Relaxed structures: Pnma IrSi(011) on Ia-3 Dy2O3(110)

4 cells of IrSi(011) on 2 of Dy2O3(110), with [1-11] along [1-1-1]; the film is strained by +4.8% and −3.2% in the plane and −0.9% along its normal. The learned potential PET-MAD placed the film on the substrate, for up to three pairs of terminations. DFT then relaxed up to 6 Å on each side of the interface, with the rest of the substrate held and the rest of the film rigid, and the same atoms of each slab alone.

The interface (80 Dy, 64 Ir, 120 O and 64 Si atoms), relaxed in r2SCAN+rVV10:
328
Lattice="9.1537 0 0 3.0512 17.2604 0 0 0 43.2" pbc="T T F"
O 5.145 0.819 7.189
Dy 1.732 5.115 7.232
O 5.414 7.994 7.199
O 2.094 9.449 7.189
Dy 7.834 13.746 7.232
O 11.516 16.624 7.199
O 3.921 5.131 7.271
O 10.023 13.761 7.271
Dy 4.372 2.923 7.434
O 8.72 5.513 7.397
Dy 10.474 11.553 7.434
O 5.668 14.143 7.397
O 2.042 3.065 7.521
Dy 7.404 7.255 7.45
O 8.145 11.695 7.521
Dy 4.353 15.885 7.45
Dy 7.298 1.181 7.61
O 6.482 3.267 7.585
Dy 4.247 9.812 7.61
O 3.431 11.897 7.585
Dy 4.388 6.594 8.814
O 8.396 8.537 8.819
Dy 10.49 15.224 8.814
O 5.345 17.167 8.819
O 2.034 6.392 8.945
O 8.136 15.023 8.945
O 8.664 2.267 9.103
Dy 7.659 4.277 9.069
Dy 10.652 8.612 9.135
O 5.612 10.897 9.103
Dy 4.607 12.907 9.069
Dy 7.601 17.242 9.135
O 6.594 6.322 9.222
O 3.543 14.952 9.222
Dy 1.683 2.012 9.421
Dy 7.786 10.642 9.421
O 6.784 0.093 9.47
O 4.015 2.174 9.46
O 3.733 8.723 9.47
O 10.118 10.804 9.46
Dy 7.825 7.393 10.836
Dy 4.774 16.023 10.836
O 6.587 3.245 10.884
O 4.064 5.603 10.861
O 3.535 11.875 10.884
O 10.166 14.234 10.861
Dy 7.806 1.363 11.047
O 8.679 5.253 10.967
Dy 4.755 9.993 11.047
O 5.628 13.883 10.967
O 2.048 3.466 11.132
Dy 1.725 5.671 11.063
O 8.15 12.096 11.132
Dy 7.827 14.301 11.063
O 0.847 0.788 11.222
O 9.987 7.826 11.206
O 6.949 9.418 11.222
O 6.936 16.456 11.206
Dy 4.392 3.39 11.285
Dy 10.495 12.021 11.285
O 3.904 8.624 12.598
O 10.006 17.254 12.598
Dy 7.431 4.454 12.676
O 6.83 6.708 12.686
Dy 4.38 13.084 12.676
O 3.779 15.338 12.686
O 3.779 1.839 12.829
O 9.881 10.47 12.829
Dy 1.526 2.158 12.917
Dy 4.577 6.473 12.917
Dy 7.628 10.788 12.917
Dy 10.679 15.103 12.917
O 8.427 2.476 13.006
O 5.375 11.106 13.006
O 2.324 6.237 13.149
O 8.427 14.867 13.149
O 5.25 4.321 13.237
Dy 1.722 8.491 13.158
O 11.353 12.951 13.237
Dy 7.825 17.121 13.158
Dy 7.825 0.94 14.545
Dy 4.774 9.57 14.545
O 2.199 3.51 14.621
O 8.301 5.114 14.631
O 8.301 12.14 14.621
O 5.25 13.744 14.631
O 0.997 0.856 14.709
O 7.099 9.486 14.709
Dy 4.38 2.958 14.786
Dy 7.431 7.273 14.786
Dy 10.483 11.589 14.786
Dy 4.38 15.904 14.786
O 5.106 7.374 14.94
O 9.629 7.698 14.862
O 11.208 16.004 14.94
O 6.577 16.328 14.862
O 5.628 1.086 14.951
Dy 1.329 5.533 15.027
O 2.576 9.716 14.951
Dy 7.431 14.163 15.027
O 5.375 4.233 16.334
O 2.324 12.863 16.334
O 8.157 2.113 16.423
Dy 1.329 2.297 16.413
O 5.106 10.743 16.423
Dy 7.431 10.927 16.413
O 2.576 6.612 16.566
O 8.679 15.242 16.566
Dy 4.577 0 16.654
O 3.526 2.018 16.743
Dy 7.628 4.315 16.654
Dy 1.526 8.63 16.654
O 9.629 10.648 16.743
Dy 4.577 12.945 16.654
Dy 4.774 6.334 16.895
O 7.099 6.518 16.886
Dy 10.876 14.964 16.895
O 4.048 15.148 16.886
O 9.881 4.397 16.974
O 6.83 13.028 16.974
Dy 4.774 3.097 18.282
Dy 10.876 11.727 18.282
O 5.628 0.932 18.446
O 0.997 1.256 18.368
O 9.629 7.545 18.358
O 2.576 9.563 18.446
O 7.099 9.887 18.368
O 6.577 16.175 18.358
Dy 7.825 1.357 18.523
Dy 1.722 5.672 18.523
Dy 4.774 9.987 18.523
Dy 7.825 14.302 18.523
O 5.106 7.774 18.599
O 11.208 16.404 18.599
O 6.955 3.516 18.677
O 3.904 5.12 18.688
O 3.904 12.146 18.677
O 10.006 13.75 18.688
Dy 7.431 7.691 18.764
Dy 4.38 16.321 18.764
O 0.791 4.301 20.031
Dy 10.474 8.764 20.109
O 9.847 11.024 20.144
O 6.979 12.917 20.119
Dy 4.399 0.142 20.194
O 3.843 2.388 20.174
Dy 1.554 2.159 20.34
O 6.819 6.148 20.34
O 3.772 14.792 20.292
Dy 4.572 6.533 20.404
O 2.311 6.796 20.434
Dy 7.611 10.734 20.443
Dy 10.672 15.116 20.379
O 8.395 15.406 20.52
O 2.212 0.04 20.615
Dy 4.775 12.805 20.614
O 8.444 1.906 20.678
Dy 7.817 4.163 20.674
O 8.29 8.585 20.724
O 5.371 10.555 20.66
Dy 1.73 5.215 21.939
O 2.287 9.514 21.962
Dy 7.78 13.85 22.035
O 11.295 16.445 22.025
O 4.051 5.177 22.097
O 10.071 13.75 22.119
O 5.351 0.831 22.223
Dy 4.521 3.059 22.211
O 5.244 7.839 22.157
Dy 10.515 11.578 22.207
Dy 4.377 16.001 22.228
O 2.129 3.045 22.326
Dy 7.374 7.264 22.347
O 5.618 14.115 22.345
O 3.56 12.053 22.374
O 6.74 3.349 22.526
O 8.652 5.369 22.5
O 8.193 11.654 22.502
Dy 7.514 1.158 22.607
Dy 4.405 9.886 22.678
O 2.604 0.077 23.469
O 1.99 6.472 23.592
O 8.382 8.707 23.644
Dy 10.629 8.495 23.788
Dy 4.124 6.625 23.904
O 3.398 14.973 23.898
Dy 10.5 14.961 23.872
Dy 4.507 13.247 23.998
O 7.892 14.998 24.132
Dy 4.619 0.035 24.227
Dy 1.986 1.967 24.182
Dy 7.838 4.331 24.244
O 3.605 8.666 24.227
O 8.838 2.164 24.279
O 6.346 6.054 24.282
O 4.138 2.66 24.359
O 10.396 10.803 24.351
O 5.681 11.268 24.407
O 10.073 17.037 24.431
Dy 7.947 10.643 24.484
Si 7.613 14.731 25.846
Si 1.901 10.668 25.93
Si 9.156 1.949 25.996
Si 3.953 3.312 25.95
Si 6.112 6.144 25.992
Si 5.48 11.745 26.084
Si 10.496 16.727 26.08
Si 9.106 7.796 26.329
Ir 1.375 3.807 26.698
Ir 2.237 8.315 26.726
Ir 3.018 12.517 26.786
Ir 3.681 17.016 26.794
Ir 6.106 3.918 26.914
Ir 3.793 5.603 26.871
Ir 6.8 8.211 26.895
Ir 7.683 12.502 26.851
Ir 5.338 14.151 26.877
Ir 9.803 14.511 27.029
Ir 8.222 16.868 26.961
Ir 2.907 1.441 27.118
Ir 8.297 5.782 27.13
Ir 9.074 9.998 27.237
Ir 4.446 10.063 27.298
Ir 7.416 1.407 27.372
Si 1.501 6.098 27.526
Si 2.984 14.834 27.472
Si 5.965 16.339 27.547
Si 4.538 7.732 27.582
Si 5.123 1.884 27.703
Si 9.948 12.187 27.664
Si 8.377 3.52 27.758
Si 6.756 10.451 27.761
Si 1.621 2.673 28.751
Si 4.789 4.341 28.794
Si 10.259 8.591 28.809
Si 3.141 11.318 28.82
Si 6.338 12.951 28.759
Si 11.726 17.225 28.837
Si 6.963 7.015 28.855
Si 8.484 15.595 28.856
Ir 1.774 0.419 29.64
Ir 2.466 4.755 29.551
Ir 7.101 4.751 29.633
Ir 3.998 13.394 29.567
Ir 8.639 13.362 29.609
Ir 6.249 0.426 29.67
Ir 3.312 9.044 29.687
Ir 7.84 9.078 29.66
Ir 10.86 15.231 29.735
Ir 3.969 2.316 29.812
Ir 4.756 6.541 29.797
Ir 9.358 6.608 29.755
Ir 5.526 10.941 29.825
Ir 10.118 10.868 29.804
Ir 6.276 15.147 29.819
Ir 8.571 2.244 29.85
Si 4.057 -0.001 30.548
Si 10.958 12.954 30.545
Si 3.942 15.636 30.539
Si 6.227 2.709 30.556
Si 9.436 4.326 30.553
Si 2.43 7.002 30.551
Si 5.615 8.635 30.557
Si 7.773 11.346 30.562
Si 0.472 0.781 31.6
Si 2.606 3.493 31.6
Si 5.812 5.096 31.6
Si 7.946 7.808 31.6
Si 1.998 9.411 31.6
Si 4.132 12.123 31.6
Si 7.338 13.726 31.6
Si 9.472 16.438 31.6
Ir 2.713 1.217 32.361
Ir 7.28 1.225 32.384
Ir 3.466 5.54 32.384
Ir 8.053 5.532 32.361
Ir 4.239 9.847 32.361
Ir 8.806 9.855 32.384
Ir 4.992 14.17 32.384
Ir 9.579 14.162 32.361
Ir 4.946 3.072 32.548
Ir 10.286 7.387 32.548
Ir 6.472 11.702 32.548
Ir 11.811 16.017 32.548
Ir 9.545 3.031 32.574
Ir 5.731 7.346 32.574
Ir 11.071 11.661 32.574
Ir 7.257 15.977 32.574
Si 5.074 0.79 33.344
Si 7.206 3.514 33.328
Si 1.26 5.105 33.344
Si 3.392 7.829 33.328
Si 6.599 9.42 33.344
Si 8.732 12.144 33.328
Si 2.785 13.735 33.344
Si 4.918 16.459 33.328
Si 1.468 1.652 34.496
Si 3.642 4.297 34.526
Si 6.807 5.967 34.496
Si 8.981 8.612 34.526
Si 2.993 10.282 34.496
Si 5.167 12.927 34.526
Si 8.333 14.597 34.496
Si 10.507 17.242 34.526
Ir 3.792 1.997 35.048
Ir 9.132 6.312 35.048
Ir 5.318 10.628 35.048
Ir 10.658 14.943 35.048
Ir 8.25 2.149 35.057
Ir 4.436 6.464 35.057
Ir 9.776 10.779 35.057
Ir 5.962 15.094 35.057
Ir 1.368 3.885 35.332
Ir 5.957 3.875 35.275
Ir 2.143 8.191 35.275
Ir 6.708 8.2 35.332
Ir 2.893 12.515 35.332
Ir 7.483 12.506 35.275
Ir 3.669 16.821 35.275
Ir 8.233 16.83 35.332
Si 2.839 0.061 35.972
Si 6.108 1.596 35.986
Si 8.178 4.376 35.972
Si 2.294 5.911 35.986
Si 4.364 8.691 35.972
Si 7.634 10.226 35.986
Si 9.704 13.006 35.972
Si 3.82 14.542 35.986

The strained slab of Pnma IrSi(011) alone (64 Ir and 64 Si atoms), relaxed in r2SCAN+rVV10:
128
Lattice="9.1537 0 0 3.0512 17.2604 0 0 0 23.04" pbc="T T F"
Si 0.524 1.812 6.597
Si 3.777 3.385 6.604
Si 5.864 6.127 6.597
Si 9.116 7.7 6.605
Si 2.05 10.442 6.597
Si 5.302 12.015 6.604
Si 7.389 14.757 6.597
Si 10.642 16.331 6.604
Ir 1.407 3.856 7.21
Ir 6.747 8.171 7.21
Ir 2.933 12.486 7.21
Ir 8.272 16.802 7.21
Ir 6.02 3.858 7.253
Ir 2.206 8.173 7.253
Ir 7.546 12.488 7.253
Ir 3.732 16.803 7.253
Ir 7.524 1.273 7.571
Ir 2.86 1.449 7.567
Ir 3.71 5.588 7.571
Ir 8.199 5.764 7.567
Ir 9.05 9.903 7.571
Ir 4.385 10.079 7.567
Ir 5.236 14.218 7.57
Ir 9.725 14.394 7.567
Si 8.316 3.454 8.044
Si 4.502 7.769 8.044
Si 9.841 12.084 8.044
Si 6.027 16.399 8.044
Si 5.185 1.78 8.074
Si 1.371 6.095 8.074
Si 6.711 10.41 8.074
Si 2.897 14.725 8.074
Si 1.595 2.693 9.234
Si 4.83 4.254 9.246
Si 6.934 7.008 9.234
Si 10.169 8.569 9.246
Si 3.12 11.323 9.234
Si 6.355 12.884 9.246
Si 8.46 15.639 9.234
Si 11.695 17.199 9.246
Ir 1.733 0.4 10.068
Ir 6.281 0.426 10.062
Ir 2.467 4.741 10.062
Ir 7.073 4.715 10.068
Ir 3.259 9.03 10.068
Ir 7.807 9.056 10.062
Ir 8.598 13.345 10.068
Ir 3.993 13.371 10.062
Ir 8.551 2.22 10.2
Ir 3.963 2.257 10.206
Ir 4.737 6.535 10.2
Ir 9.303 6.572 10.206
Ir 5.489 10.887 10.206
Ir 10.077 10.85 10.2
Ir 6.263 15.165 10.2
Ir 10.829 15.202 10.206
Si 6.211 2.68 10.979
Si 9.398 4.287 10.976
Si 2.397 6.995 10.979
Si 5.584 8.603 10.976
Si 7.737 11.31 10.978
Si 10.924 12.918 10.976
Si 3.923 15.625 10.979
Si 7.11 17.233 10.976
Si 0.431 0.746 12.02
Si 2.566 3.458 12.02
Si 5.771 5.061 12.02
Si 7.905 7.773 12.02
Si 1.957 9.376 12.02
Si 4.091 12.088 12.02
Si 7.297 13.691 12.02
Si 9.431 16.403 12.02
Ir 2.672 1.182 12.781
Ir 7.239 1.19 12.804
Ir 3.425 5.505 12.804
Ir 8.012 5.497 12.781
Ir 4.198 9.812 12.781
Ir 8.765 9.82 12.804
Ir 4.951 14.135 12.804
Ir 9.538 14.127 12.781
Ir 4.905 3.037 12.968
Ir 9.504 2.996 12.993
Ir 5.69 7.311 12.993
Ir 10.245 7.352 12.968
Ir 11.03 11.626 12.993
Ir 6.431 11.667 12.968
Ir 7.216 15.941 12.993
Ir 11.77 15.982 12.968
Si 7.165 3.479 13.748
Si 3.351 7.794 13.748
Si 8.691 12.109 13.748
Si 4.877 16.424 13.748
Si 5.033 0.755 13.764
Si 1.219 5.07 13.764
Si 6.558 9.385 13.764
Si 2.744 13.7 13.764
Si 1.427 1.616 14.916
Si 3.601 4.261 14.946
Si 6.766 5.931 14.916
Si 8.941 8.577 14.946
Si 2.952 10.247 14.916
Si 5.126 12.892 14.946
Si 8.292 14.562 14.916
Si 10.466 17.207 14.946
Ir 3.751 1.962 15.468
Ir 8.209 2.114 15.477
Ir 9.091 6.277 15.468
Ir 4.395 6.429 15.477
Ir 5.277 10.592 15.468
Ir 9.735 10.744 15.477
Ir 10.617 14.907 15.468
Ir 5.921 15.059 15.477
Ir 5.917 3.84 15.695
Ir 2.102 8.155 15.695
Ir 7.442 12.47 15.695
Ir 3.628 16.785 15.695
Ir 1.327 3.849 15.752
Ir 6.667 8.165 15.752
Ir 2.853 12.48 15.752
Ir 8.192 16.795 15.752
Si 2.798 0.026 16.391
Si 6.067 1.561 16.405
Si 8.137 4.341 16.391
Si 2.253 5.876 16.405
Si 4.323 8.656 16.391
Si 7.593 10.191 16.405
Si 9.663 12.971 16.391
Si 3.779 14.506 16.405

The interface (80 Dy, 64 Ir, 120 O and 64 Si atoms), relaxed in r2SCAN+rVV10:
328
Lattice="9.1537 0 0 3.0512 17.2604 0 0 0 43.2" pbc="T T F"
O 0.855 4.252 7.108
O 6.957 12.883 7.108
O 3.824 2.335 7.17
O 9.926 10.965 7.17
Dy 4.31 0.214 7.295
O 6.643 5.915 7.326
Dy 10.412 8.844 7.295
O 3.592 14.545 7.326
O 2.444 6.97 7.366
O 8.546 15.6 7.366
Dy 1.538 2.22 7.475
Dy 4.603 6.518 7.504
Dy 7.64 10.85 7.475
Dy 10.706 15.148 7.504
O 2.265 0.017 7.717
O 8.491 1.954 7.678
Dy 7.912 4.162 7.653
O 8.367 8.647 7.717
O 5.439 10.584 7.678
Dy 4.861 12.792 7.653
Dy 1.72 5.336 8.82
Dy 7.823 13.966 8.82
O 5.242 0.812 9.119
O 4.033 5.219 9.097
Dy 7.441 7.254 9.133
O 5.244 7.819 9.057
O 2.191 9.442 9.119
O 10.135 13.849 9.097
Dy 4.39 15.884 9.133
O 11.347 16.449 9.057
Dy 4.401 2.991 9.209
Dy 10.503 11.621 9.209
O 2.08 3.1 9.394
O 6.592 3.377 9.354
O 8.688 5.39 9.355
O 8.183 11.73 9.394
O 3.541 12.008 9.354
O 5.636 14.021 9.355
Dy 7.465 1.255 9.46
Dy 4.414 9.885 9.46
O 2.052 6.427 10.845
O 8.42 8.53 10.77
O 8.154 15.057 10.845
O 5.369 17.16 10.77
Dy 4.372 6.618 10.889
Dy 10.475 15.248 10.889
O 8.691 2.306 11.034
O 5.64 10.936 11.034
Dy 4.572 0 11.121
Dy 7.641 4.323 11.109
Dy 10.674 8.63 11.121
Dy 4.59 12.954 11.109
O 6.577 6.33 11.173
O 3.526 14.96 11.173
Dy 1.731 2.022 11.337
O 4.048 2.21 11.337
Dy 7.834 10.652 11.337
O 10.151 10.84 11.337
O 6.841 0.073 11.432
O 3.79 8.703 11.432
Dy 7.825 7.412 12.734
Dy 4.774 16.043 12.734
O 6.577 3.23 12.81
O 4.048 5.572 12.82
O 3.526 11.86 12.81
O 10.151 14.202 12.82
O 8.679 5.248 12.898
O 5.628 13.878 12.898
Dy 7.825 1.357 12.975
Dy 1.722 5.672 12.975
Dy 4.774 9.987 12.975
Dy 7.825 14.302 12.975
O 0.852 0.805 13.14
O 2.054 3.459 13.051
O 10.006 7.831 13.129
O 6.955 9.435 13.14
O 8.157 12.089 13.051
O 6.955 16.462 13.129
Dy 4.38 3.375 13.216
Dy 10.483 12.006 13.216
O 3.904 8.624 14.524
O 10.006 17.254 14.524
Dy 7.431 4.454 14.602
O 6.83 6.708 14.612
Dy 4.38 13.084 14.602
O 3.779 15.338 14.612
O 3.779 1.839 14.755
Dy 1.526 2.158 14.843
Dy 4.577 6.473 14.843
O 9.881 10.47 14.755
Dy 7.628 10.788 14.843
Dy 10.679 15.103 14.843
O 8.427 2.476 14.932
O 5.375 11.106 14.932
O 2.324 6.237 15.075
Dy 1.722 8.491 15.084
O 8.427 14.867 15.075
Dy 7.825 17.121 15.084
O 5.25 4.321 15.163
O 11.353 12.951 15.163
Dy 7.825 0.94 16.471
O 2.199 3.51 16.547
Dy 4.774 9.57 16.471
O 8.301 12.14 16.547
O 0.997 0.856 16.635
O 8.301 5.114 16.557
O 7.099 9.486 16.635
O 5.25 13.744 16.557
Dy 4.38 2.958 16.712
Dy 7.431 7.273 16.712
Dy 10.483 11.589 16.712
Dy 4.38 15.904 16.712
O 9.629 7.698 16.788
O 6.577 16.328 16.788
O 5.628 1.086 16.877
O 5.106 7.374 16.866
O 2.576 9.716 16.877
O 11.208 16.004 16.866
Dy 1.329 5.533 16.953
Dy 7.431 14.163 16.953
O 8.157 2.113 18.349
Dy 1.329 2.297 18.34
O 5.375 4.233 18.261
O 5.106 10.743 18.349
Dy 7.431 10.927 18.34
O 2.324 12.863 18.261
O 2.576 6.612 18.492
O 8.679 15.242 18.492
Dy 4.577 0 18.58
Dy 7.628 4.315 18.58
Dy 1.526 8.63 18.58
Dy 4.577 12.945 18.58
O 3.526 2.018 18.669
O 9.629 10.648 18.669
Dy 4.774 6.334 18.821
O 7.099 6.518 18.811
Dy 10.876 14.964 18.821
O 4.048 15.148 18.811
O 9.881 4.397 18.9
O 6.83 13.028 18.9
Dy 10.867 11.738 20.204
O 1.029 1.29 20.345
Dy 4.774 3.084 20.265
O 9.622 7.566 20.311
O 7.037 9.892 20.286
O 6.55 16.212 20.305
O 5.611 0.933 20.426
Dy 7.828 1.366 20.43
Dy 1.716 5.666 20.446
O 2.56 9.561 20.392
Dy 7.823 14.313 20.416
O 11.249 16.425 20.434
O 5.07 7.77 20.506
Dy 4.74 10.004 20.473
O 9.983 13.738 20.538
O 6.963 3.518 20.566
O 3.871 5.096 20.612
Dy 7.388 7.713 20.629
O 3.901 12.181 20.66
Dy 4.359 16.33 20.72
O 0.922 4.343 22.04
O 9.823 10.95 22.022
O 6.882 12.999 21.971
Dy 4.304 0.087 22.082
O 6.781 6.139 22.114
Dy 10.415 8.774 22.06
O 3.733 2.341 22.208
Dy 4.57 6.444 22.314
Dy 7.527 10.807 22.33
O 3.866 14.809 22.324
Dy 10.721 15.103 22.25
O 8.488 15.48 22.272
Dy 1.482 2.191 22.365
O 2.359 6.865 22.425
O 8.455 1.967 22.5
Dy 7.773 4.151 22.575
O 8.257 8.648 22.601
O 5.249 10.607 22.637
Dy 4.767 12.825 22.664
O 2.16 0.014 22.759
O 11.444 16.622 23.615
O 6.273 2.994 23.657
O 5.255 7.976 23.678
O 10.149 13.695 23.72
Dy 7.987 13.926 23.808
Dy 7.35 7.264 23.943
Dy 1.555 5.514 23.954
Dy 7.232 1.077 24.117
O 8.641 5.583 24.065
Dy 10.218 11.66 24.108
O 8.089 11.782 24.146
Dy 4.239 16.012 24.248
O 5.035 0.261 24.306
Dy 4.31 2.817 24.338
O 4.405 5.138 24.309
O 1.836 9.371 24.341
O 3.412 11.989 24.389
O 5.792 14.14 24.405
O 1.908 3.35 24.451
Dy 4.286 9.68 24.455
Si 8.205 16.876 25.91
Si 4.705 5.376 25.968
Si 10.491 9.428 26.007
Si 1.711 3.567 26.129
Si 3.304 12.297 26.061
Si 6.113 14.013 26.072
Si 8.749 0.978 26.431
Si 6.942 8.074 26.566
Ir 7.056 5.752 26.849
Ir 8.527 14.535 26.751
Ir 2.457 5.777 26.911
Ir 7.841 10.116 26.918
Ir 6.264 1.473 26.975
Ir 3.908 14.404 26.995
Ir 1.807 1.413 27.075
Ir 9.314 7.665 27.142
Ir 3.378 10.068 27.124
Ir 10.194 11.714 27.128
Ir 8.586 3.172 27.242
Ir 6.225 16.18 27.175
Ir 10.786 16.307 27.249
Ir 3.927 3.364 27.25
Ir 4.776 7.508 27.265
Ir 5.453 12.025 27.275
Si 9.378 5.34 27.624
Si 7.803 12.418 27.594
Si 10.789 13.94 27.599
Si 6.229 3.736 27.689
Si 4.082 1.03 27.779
Si 2.44 8.007 27.813
Si 5.623 9.727 27.816
Si 3.927 16.61 27.829
Si 7.38 14.802 28.814
Si 6.442 0.227 28.92
Si 2.626 4.568 28.915
Si 5.893 6.137 28.876
Si 8.053 8.895 28.91
Si 0.49 1.851 28.973
Si 2.003 10.483 28.963
Si 4.144 13.184 28.95
Ir 2.777 2.287 29.732
Ir 7.298 2.314 29.717
Ir 3.503 6.624 29.714
Ir 8.129 6.606 29.718
Ir 8.848 10.972 29.712
Ir 9.62 15.227 29.698
Ir 5.018 15.265 29.713
Ir 4.326 10.923 29.756
Ir 11.095 12.736 29.847
Ir 6.541 12.814 29.836
Ir 9.584 4.11 29.869
Ir 5.013 4.166 29.86
Ir 5.807 8.415 29.896
Ir 10.344 8.466 29.92
Ir 7.302 17.044 29.895
Ir 11.851 17.093 29.919
Si 5.095 1.874 30.647
Si 7.249 4.579 30.635
Si 1.286 6.175 30.642
Si 6.637 10.519 30.639
Si 8.762 13.221 30.622
Si 2.793 14.793 30.637
Si 1.918 0.249 30.66
Si 3.461 8.88 30.66
Si 7.432 1.046 31.688
Si 1.484 2.649 31.688
Si 3.618 5.361 31.688
Si 6.824 6.964 31.688
Si 8.958 9.676 31.688
Si 3.01 11.279 31.688
Si 5.144 13.991 31.688
Si 8.349 15.594 31.688
Ir 3.725 3.085 32.449
Ir 9.065 7.4 32.449
Ir 5.251 11.715 32.449
Ir 10.59 16.03 32.449
Ir 8.292 3.093 32.472
Ir 4.478 7.408 32.472
Ir 9.818 11.723 32.472
Ir 6.003 16.038 32.472
Ir 0.618 0.625 32.636
Ir 5.958 4.94 32.636
Ir 2.144 9.255 32.636
Ir 7.483 13.57 32.636
Ir 5.217 0.584 32.661
Ir 1.403 4.899 32.661
Ir 6.743 9.214 32.661
Ir 2.928 13.529 32.661
Si 2.878 1.067 33.416
Si 6.085 2.658 33.432
Si 8.218 5.382 33.416
Si 2.271 6.973 33.432
Si 4.404 9.697 33.416
Si 7.611 11.288 33.432
Si 9.743 14.012 33.416
Si 3.797 15.603 33.432
Si 8.467 1.849 34.614
Si 2.479 3.52 34.584
Si 4.653 6.165 34.614
Si 7.819 7.835 34.584
Si 9.993 10.48 34.614
Si 4.005 12.15 34.584
Si 6.179 14.795 34.614
Si 9.345 16.465 34.584
Ir 4.804 3.865 35.136
Ir 9.262 4.017 35.145
Ir 10.144 8.18 35.136
Ir 5.448 8.332 35.145
Ir 6.33 12.495 35.136
Ir 10.788 12.647 35.145
Ir 11.669 16.811 35.136
Ir 6.973 16.962 35.145
Ir 1.629 1.428 35.363
Ir 6.194 1.437 35.42
Ir 6.969 5.743 35.363
Ir 2.38 5.752 35.42
Ir 3.155 10.058 35.363
Ir 7.719 10.068 35.42
Ir 3.905 14.383 35.42
Ir 8.495 14.373 35.363
Si 3.85 1.929 36.06
Si 7.12 3.464 36.074
Si 9.19 6.244 36.06
Si 3.306 7.779 36.074
Si 5.376 10.559 36.06
Si 8.646 12.094 36.074
Si 10.716 14.874 36.06
Si 4.832 16.409 36.074
